Relaxed structures: amorphous Si64Ca36 oxynitride with 29% N

A learned potential made each cell by melting and quenching, and DFT then relaxed it at 0 K.

A cell of the glass, with its volume free (Ca14N16O40Si25), relaxed in r2SCAN+rVV10:
95
Lattice="10.8125 0 0 0 10.8125 0 0 0 10.8125" pbc="T T T"
N 4.206 2.563 -0.001
Ca 1.417 1.217 0.099
O 6.958 2.526 0.197
O 0.809 3.419 0.242
O 0.552 5.897 0.203
O 5.565 0.198 0.354
N 10.769 8.468 0.628
Si 8.554 2.542 0.739
N 8.953 4.276 0.676
N 6.432 6.167 0.712
Si 5.515 1.829 0.779
Si 6.458 9.751 0.838
Ca 2.783 4.383 0.9
N 3.708 6.859 1.107
Si 7.917 5.471 1.364
O 8.798 6.808 1.472
Si 5.251 6.992 1.701
O 7.65 10.276 1.738
O 2.428 0.092 1.804
Ca 2.21 8.623 1.789
O 5.656 8.639 1.779
Si 10.002 7.74 1.921
Ca 9.752 0.153 2.073
O 8.711 2.193 2.334
O 5.582 2.061 2.383
O 7.53 4.987 2.92
O 9.321 8.847 3.01
O 2.471 3.757 3.063
O 0.17 7.138 3.11
O 0.712 1.466 3.212
Si 1.708 0.208 3.264
N 5.344 6.506 3.335
Ca 10.503 3.331 3.493
N 0.913 9.635 3.559
Ca 7.087 9.182 3.746
Ca 4.026 2.173 3.896
Ca 7.182 2.714 3.954
O 3.454 8.479 3.952
Si 6.818 5.938 4.122
Si 10.633 8.562 4.08
O 2.584 6.191 4.204
Si 4.008 6.992 4.276
O 2.99 0.26 4.409
Si 2.383 4.582 4.425
N 7.688 7.133 4.806
Si 3.759 9.732 5.03
O 5.361 9.713 5.018
O 6.284 4.733 5.148
O 9.119 2.83 5.216
O 0.981 4.38 5.19
O 3.742 4.142 5.274
O 5.547 1.888 5.523
N 10.225 8.265 5.63
O 4.574 6.642 5.787
O 8.468 0.394 6
Si 4.938 4.999 6.076
Si 8.722 7.59 6.076
Ca 0.841 6.553 6.182
Si 8.923 1.938 6.534
O 3.247 9.314 6.5
O 9.293 6.217 6.906
Si 6.008 1.558 7.009
Ca 5.436 8.488 7.113
N 7.867 8.631 7.129
Si 7.849 10.27 7.213
O 7.437 2.396 7.273
O 6.268 10.77 7.325
O 2.251 5.469 7.433
Ca 0.744 3.584 7.467
N 10.113 1.861 7.693
N 5.009 4.781 7.695
O 5.139 2.016 8.296
Si 3.425 4.786 8.281
Ca 1.932 9.813 8.273
O 2.857 3.239 8.536
O 8.444 0.02 8.647
Si 9.313 6.075 8.55
Ca 6.85 3.947 8.99
N 10.055 4.641 8.963
O 10.459 7.317 8.96
Si 9.796 0.949 9.079
O 2.883 0.743 9.183
N 7.782 6.38 9.18
Si 3.804 2.049 9.255
O 0.122 10.597 9.319
O 5.047 7.44 9.486
Ca 9.144 9.002 9.687
O 3.419 5.435 9.782
N 2.215 7.936 9.835
Si 6.615 7.124 10.064
Si 3.568 7.015 10.236
Si 0.676 7.394 10.297
O 6.994 8.742 10.429
Si 10.504 4.497 10.579
N 9.548 1.514 10.67

A cell of the glass, with its volume free (Ca15N18O42Si27), relaxed in r2SCAN+rVV10:
102
Lattice="11.0988 0 0 0 11.0988 0 0 0 11.0988" pbc="T T T"
O 10.186 1.26 0.142
Ca 8.176 2.885 0.411
Ca 10.263 8.688 0.373
Si 0.533 1.889 0.523
N 1.47 7.462 0.454
Si 4.808 8.864 0.504
N 4.208 2.026 0.683
N 8.217 5.315 0.943
Ca 2.807 3.766 1.346
Ca 5.83 5.844 1.27
O 1.334 0.738 1.389
O 6.127 8.278 1.439
O 0.306 3.209 1.506
N 3.508 9.254 1.628
Si 2.022 8.317 1.76
N 6.727 1.856 2.019
N 8.895 7.837 2.104
O 0.762 9.374 2.1
Si 5.018 1.802 2.165
Si 8.797 6.119 2.282
Si 7.454 8.667 2.366
O 7.709 10.284 2.357
O 3.972 5.53 2.471
Si 0.969 10.903 2.738
N 5.068 0.166 2.933
Si 6.792 0.453 2.922
O 1.52 4.903 2.927
Si 0.167 4.003 2.957
N 9.834 4.847 3.118
O 4.144 2.766 3.21
O 2.155 7.421 3.15
Si 3.845 10.096 3.216
N 10.646 0.257 3.511
Si 2.744 5.911 3.452
N 7.671 5.955 3.605
N 2.353 10.82 3.676
O 7.019 8.507 3.998
O 0.503 2.844 4.094
Si 8.538 4.619 4.298
N 7.414 3.432 4.428
O 4.101 9.057 4.425
O 7.434 0.609 4.482
Si 10.805 1.476 4.63
Ca 9.051 9.898 4.61
Ca 2.881 1.671 4.788
Si 7.313 7.082 4.793
Ca 5.202 4.335 4.857
O 3.067 5.642 4.995
Ca 1.75 8.779 5.016
O 0.16 7.055 5.224
Si 7.809 2.054 5.251
O 9.47 1.981 5.368
O 6.122 6.473 5.641
O 9.294 5.091 5.741
O 8.629 7.596 5.742
O 0.643 0.992 5.885
Si 9.968 6.605 6.068
O 4.34 2.484 6.291
Ca 4.908 8.17 6.271
O 9.995 10.158 6.672
O 7.413 2.211 6.78
Ca 1.662 5.932 6.8
O 2.757 7.989 6.956
Si 0.136 11.086 7.119
O 1.491 10.146 7.228
O 10.434 6.573 7.595
Si 3.578 2.598 7.674
Ca 9.177 3.392 7.72
O 2.194 1.785 7.762
O 3.097 4.142 7.867
Si 2.661 9.274 7.932
O 4.109 10.053 7.938
O 0.285 3.674 8.241
O 6.761 10.579 8.228
Ca 8.486 8.878 8.323
N 10.972 0.927 8.527
O 4.807 5.825 8.505
N 6.048 8.192 8.455
Ca 6.597 1.563 8.605
Si 0.951 2.288 8.764
Si 5.551 9.751 8.893
O 4.381 2.129 9.038
Si 3.457 5.147 9.091
N 2.178 6.171 9.238
O 8.587 1.725 9.427
Si 5.492 6.989 9.417
O 8.841 4.673 9.537
Ca 10.962 5.628 9.517
O 2.288 8.947 9.484
Si 9.736 0.65 9.721
O 9.486 10.175 9.899
O 9.193 7.195 10.14
O 6.667 6.237 10.244
O 6.329 3.206 10.347
Si 2.544 7.453 10.273
N 1.51 2.309 10.359
Si 4.796 2.884 10.491
O 3.908 4.317 10.458
Si 8.269 5.881 10.453
N 5.113 10.089 10.503
N 4.303 7.417 10.689
Ca 3.105 0.242 10.796

A cell of the glass, with its volume free (Ca14N16O40Si25), relaxed in r2SCAN+rVV10:
95
Lattice="10.7635 0 0 0 10.7635 0 0 0 10.7635" pbc="T T T"
Ca 1.94 0.219 0.027
Ca 10.166 4.943 0.061
N 3.448 7.046 0.296
Si 5.051 0.022 0.393
O 9.036 6.998 0.548
O 10.456 0.434 0.56
O 4.097 1.364 0.616
Ca 10.419 8.888 0.593
N 7.277 4.709 0.695
O 8.957 2.485 0.955
Si 3.131 2.694 0.991
Si 7.385 2.998 0.954
O 6.149 7.31 0.996
O 1.758 2.058 1.489
Si 4.536 7.053 1.505
Si 6.648 5.853 1.812
O 5.555 10.346 1.832
O 2.421 9.995 1.979
N 5.005 5.567 2.239
Si 9.161 6.842 2.2
O 6.751 2.356 2.281
N 10.413 5.71 2.3
O 3.869 3.184 2.418
O 2.342 5.317 2.438
Ca 10.575 1.8 2.596
O 4.165 8.055 2.748
O 9.418 8.41 2.681
Si 3.754 4.724 3.001
N 7.716 6.341 2.97
O 1.496 7.718 3.014
Si 2.706 8.794 2.957
Ca 7.027 8.952 2.974
Si 1.042 6.107 3.074
Ca 4.024 0.822 3.206
O 8.367 0.304 3.271
Si 7.355 1.538 3.638
O 0.758 0.577 4.239
O 6.027 0.937 4.376
O 2.974 9.501 4.437
O 8.229 2.627 4.471
Ca 9.743 9.791 4.519
O 0.524 3.12 4.625
N 3.639 4.85 4.701
N 0.922 5.787 4.741
Ca 8.22 4.969 4.792
O 7.539 8.552 5.2
Si 1.178 1.728 5.275
O 2.886 2.134 5.299
Si 2.424 5.893 5.582
Si 0.483 4.414 5.675
Si 3.362 3.629 5.879
Si 2.944 8.914 5.955
N 2.504 7.369 6.307
Ca 6.337 10.569 6.269
O 4.539 9.06 6.423
O 7.025 4.338 6.491
N 9.858 4.447 6.577
N 2.01 4.457 6.612
O 5.172 6.346 6.662
Si 8.075 8.345 6.729
N 0.58 1.583 6.816
Ca 8.65 2.426 6.767
O 1.975 9.886 6.827
O 4.503 3.749 7.043
N 8.739 9.924 6.976
Si 5.749 4.876 7.244
N 8.962 7.05 7.301
Si 5.079 7.804 7.36
Si 1.323 0.372 7.703
O 6.663 1.449 7.66
O 6.596 8.344 7.7
Si 9.542 5.554 7.832
Ca 0.6 7.932 7.97
O 0.169 10.317 8.546
Si 9.278 10.261 8.544
Ca 1.558 3.125 8.588
O 2.356 1.015 8.738
O 4.123 7.777 8.678
O 0.124 5.811 8.77
N 5.894 5.248 8.903
O 8.534 4.821 9.032
N 8.748 1.014 9.221
Si 7.038 1.323 9.201
Ca 3.682 5.444 9.46
O 9.015 9.08 9.608
Si 7.054 4.411 9.724
Ca 7.541 7.46 9.727
O 1.735 8.671 9.811
O 10.696 2.81 9.941
Si 3.295 8.339 10.042
O 6.234 0.183 10.051
N 6.841 2.743 10.104
O 4.033 9.741 10.419
Si 9.761 1.632 10.481
O 3.008 3.662 10.489

A cell of the glass, with its volume free (Ca14N16O40Si25), relaxed in r2SCAN+rVV10:
95
Lattice="10.8535 0 0 0 10.8535 0 0 0 10.8535" pbc="T T T"
Ca 1.031 2.99 0.276
O 0.68 5.268 0.327
N 8.748 5.677 0.529
O 9.062 10.338 0.582
Si 2.311 9.937 0.71
Ca 5.385 0.653 0.835
O 7.606 3.135 0.896
O 1.722 8.332 0.938
N 0.907 0.072 1.031
O 3.173 4.481 1.085
Si 10.294 5.615 1.231
O 5.986 7.554 1.183
Si 8.271 4.432 1.583
N 3.534 10.368 1.776
O 7.028 0.177 2.146
Si 8.506 10.421 2.132
O 9.81 4.301 2.196
Ca 4.767 5.756 2.15
O 10.593 6.88 2.23
Si 1.116 7.778 2.383
O 7.137 4.969 2.601
Si 0.455 10.765 2.671
O 8.358 8.98 2.836
O 9.785 0.429 2.851
Ca 6.118 8.925 2.947
O 0.49 9.142 3.106
N 2.209 6.843 3.199
Si 3.283 10.741 3.408
O 1.667 0.515 3.634
O 4.769 7.324 3.751
N 4.537 0.667 4.213
Si 6.966 4.788 4.214
Si 3.275 7.665 4.18
O 2.961 9.303 4.204
O 5.443 4.407 4.428
Ca 9.338 7.92 4.461
Ca 1.213 5.235 4.583
O 8.096 3.735 4.72
O 7.339 6.324 4.725
O 10.817 3.574 4.775
O 7.109 0.104 5.34
O 9.731 9.911 5.388
Si 9.464 3.181 5.46
O 0.45 7.36 5.539
O 5.288 9.208 5.538
Ca 1.084 9.785 5.547
Si 5.446 10.842 5.454
O 9.34 1.574 5.688
Ca 4.923 2.77 5.782
Si 8.65 0.104 5.933
N 3.078 7.398 5.926
Si 7.121 6.725 6.311
O 8.188 7.85 6.533
Si 4.475 8.196 6.521
Si 1.518 7.128 6.754
O 5.593 7.065 6.836
O 5.009 0.68 6.865
O 7.121 5.26 7.01
O 3.018 3.13 7.055
N 9.431 3.793 7.115
N 1.26 5.428 7.144
O 6.838 2.672 7.227
O 1.581 0.033 7.544
Si 7.778 3.886 7.641
O 8.642 10.799 7.56
O 4.133 9.086 7.82
Si 10.596 4.828 7.941
Si 2.252 4.222 7.97
Ca 10.44 1.376 8.067
N 1.341 8.124 8.068
Ca 3.345 1.212 8.316
Ca 6.697 0.463 8.377
Ca 9.346 8.428 8.351
O 0.788 3.587 8.633
Ca 5.444 5.701 8.73
Si 1.38 9.683 8.693
N 9.787 6.012 8.79
N 3.247 4.858 9.169
N 7.607 4.29 9.299
Si 4.261 9.081 9.447
N 10.78 10.007 9.426
N 7.264 7.155 9.527
Si 8.378 5.867 9.732
O 4.443 7.48 9.886
N 2.767 9.866 9.873
O 6.217 1.854 9.961
Ca 1.998 6.697 10.044
N 5.738 9.639 10.056
O 10.268 1.659 10.298
O 3.248 2.371 10.312
Si 6.741 3.291 10.369
Si 3.716 3.922 10.539
Si 6.163 7.99 10.509
Si 10.411 0.097 10.739
O 5.382 4.207 10.687

A cell of the glass, with its volume free (Ca15N18O42Si27), relaxed in r2SCAN+rVV10:
102
Lattice="11.0337 0 0 0 11.0337 0 0 0 11.0337" pbc="T T T"
O 5.864 8.89 0.007
O 6.841 0.067 0.499
O 2.852 1.292 0.626
O 9.136 4.965 0.625
O 6.633 5.746 0.631
Ca 0.451 10.692 0.704
Ca 4.932 4.032 0.763
Si 7.077 1.652 0.932
Si 10.243 6.205 0.939
O 2.501 6.528 0.985
Ca 10.354 3.059 1.28
Si 6.315 9.696 1.331
O 9.65 9.683 1.264
O 8.435 1.906 1.723
Si 7.852 5.773 1.665
N 9.017 7.11 1.685
O 0.327 5.396 1.796
O 5.74 1.854 1.989
Si 2.574 1.728 2.219
O 2.767 3.345 2.273
Si 1.553 6.414 2.341
Si 8.957 8.749 2.329
O 5.055 10.247 2.316
O 0.94 1.455 2.443
N 7.322 9.051 2.479
N 1.061 8 2.653
N 4.791 4.915 2.906
Si 5.089 0.745 3.064
N 7.571 5.121 3.208
N 3.428 0.874 3.377
Si 3.32 4.396 3.422
O 10.2 3.058 3.631
Ca 2.968 9.324 3.597
Ca 7.925 2.621 3.735
N 2.198 5.649 3.692
O 10.053 0.48 3.833
Si 0.053 1.74 3.872
Si 6.028 5.286 3.921
N 9.715 8.784 3.947
Si 0.119 7.762 4.06
O 6.124 0.729 4.305
O 10.588 6.303 4.415
Ca 6.659 9.424 4.599
O 5.973 6.837 4.655
Ca 8.53 6.657 4.825
Si 9.778 10.274 4.85
O 3.404 3.581 4.857
O 0.928 1.924 5.184
N 1.456 7.885 5.298
Si 2.015 6.194 5.36
N 5.906 4.329 5.455
O 0.158 10.137 5.671
O 4.705 8.712 5.784
N 8.436 10.575 5.785
Ca 2.993 1.58 5.942
N 3.667 6.057 5.882
O 8.249 3.006 5.982
Ca 10.669 3.731 6.022
Si 4.238 4.412 6.047
O 2.72 10.172 5.989
Si 5.028 7.065 6.066
Si 1.349 9.255 6.295
O 1.221 5.236 6.365
N 7.749 8.052 6.512
Ca 6.946 1.07 6.613
Si 7.156 4.029 6.581
O 4.877 0.223 6.873
Si 4.121 9.847 6.905
O 7.996 5.367 7.065
Si 8.246 9.528 7.118
N 3.873 3.526 7.414
N 5.651 6.653 7.535
Si 7.301 6.88 7.63
O 6.518 3.184 7.902
O 9.647 9.195 7.87
N 1.228 9.229 7.971
O 10.792 0.625 8.087
O 7.312 10.299 8.233
O 0.18 3.244 8.253
Ca 1.988 4.77 8.464
N 3.95 9.261 8.453
Si 10.86 10.073 8.489
Si 4.98 3.386 8.657
Si 0.348 1.845 9.034
Si 2.493 8.625 8.985
O 1.992 1.417 9.1
O 7.755 6.949 9.19
N 2.523 6.926 9.284
Ca 5.52 10.708 9.5
O 4.519 2.001 9.567
O 5.259 4.637 9.627
Ca 5.154 7.003 9.794
Ca 7.594 4.633 9.853
O 10.596 9.914 10.022
Si 2.949 2.133 10.204
Ca 8.673 8.861 10.257
O 2.716 3.681 10.425
O 10.917 1.793 10.579
O 2.018 8.924 10.636
Si 1.755 7.252 10.743
O 6.848 2.726 10.821
O 0.094 6.914 10.79

A cell of the glass, with its volume free (Ca15N16O41Si25), relaxed in r2SCAN+rVV10:
97
Lattice="10.8822 0 0 0 10.8822 0 0 0 10.8822" pbc="T T T"
O 3.553 4.088 0.009
O 9.798 0.089 0.303
Ca 9.615 4.267 0.376
Ca 2.45 8.674 0.845
O 1.727 0.21 0.921
O 0.123 2.534 0.851
O 10.574 8.467 0.92
O 6.689 5.863 1.037
O 3.49 6.414 0.957
Si 10.843 6.822 1.109
Ca 7.731 1.011 1.231
O 8.118 9.398 1.389
Si 9.682 9.752 1.403
Ca 2.171 2.854 1.571
O 4.792 9.585 1.728
O 9.535 6.156 1.778
O 1.281 6.821 2.074
Ca 5.506 7.469 2.225
O 8.226 3.154 2.381
N 5.73 1.178 2.472
Si 2.719 6.117 2.463
Si 1.214 10.811 2.543
N 10.429 10.488 2.769
O 2.029 9.497 2.903
Ca 7.843 5.405 2.972
Si 5.261 10.521 2.977
N 2.586 4.579 3.063
O 5.285 4.145 3.187
O 3.61 7.105 3.38
Si 5.55 2.506 3.473
N 1.628 1.286 3.591
O 7.158 7.279 3.801
Si 8.279 2.662 3.911
O 6.275 9.653 3.915
O 8.687 1.118 3.966
Si 3.816 4.192 4.133
O 4.055 10.64 4.151
Si 9.678 10.726 4.312
Si 3.146 1.073 4.392
N 4.083 2.442 4.392
O 6.778 2.672 4.574
Si 7.362 8.646 4.591
O 8.8 9.391 4.564
O 9.038 3.829 4.79
Ca 2.724 8.529 4.855
Si 0.939 1.415 5.324
O 9.822 6.178 5.527
N 10.59 0.343 5.646
O 3.898 4.747 5.644
O 0.832 8.16 5.832
O 2.431 0.743 5.864
Si 8.896 4.931 6.023
O 0.837 2.784 6.147
O 7.118 8.421 6.213
Si 10.683 7.173 6.506
Ca 5.653 3.262 6.605
N 7.36 5.236 6.674
O 6.111 1.019 6.946
Ca 4.113 0.036 7.205
O 3.401 8.671 7.246
Ca 2.308 4.329 7.271
O 9.646 8.232 7.259
O 9.518 4.271 7.457
Si 8.109 8.711 7.508
Ca 9.965 2.066 7.629
O 0.453 6.21 7.653
Ca 0.438 9.869 7.652
O 8.247 10.354 7.725
Ca 5.408 7.481 8.038
Si 6.734 0.11 8.132
O 7.379 3.029 8.136
Si 7.974 4.603 8.134
O 5.71 9.741 8.27
O 4.102 3.017 8.398
O 7.545 7.944 8.781
Si 2.882 8.801 8.824
N 2.54 5.793 9.099
Si 1.07 6.635 9.184
N 1.313 8.32 9.203
N 2.923 10.486 9.187
N 0.64 1.208 9.387
N 6.7 0.797 9.686
Si 7.302 2.352 9.655
N 7.885 5.185 9.69
O 5.176 5.767 9.794
O 4.017 8.211 9.874
Si 4.346 2.939 9.994
Si 2.09 0.685 10.13
N 8.941 2.34 10.094
Si 3.602 5.665 10.342
Ca 5.024 10.261 10.418
N 6.033 3.277 10.495
N 0.046 6.143 10.466
Si 10.355 1.545 10.606
O 3.42 1.677 10.632
Si 6.447 4.993 10.553
Ca 8.393 7.335 10.694
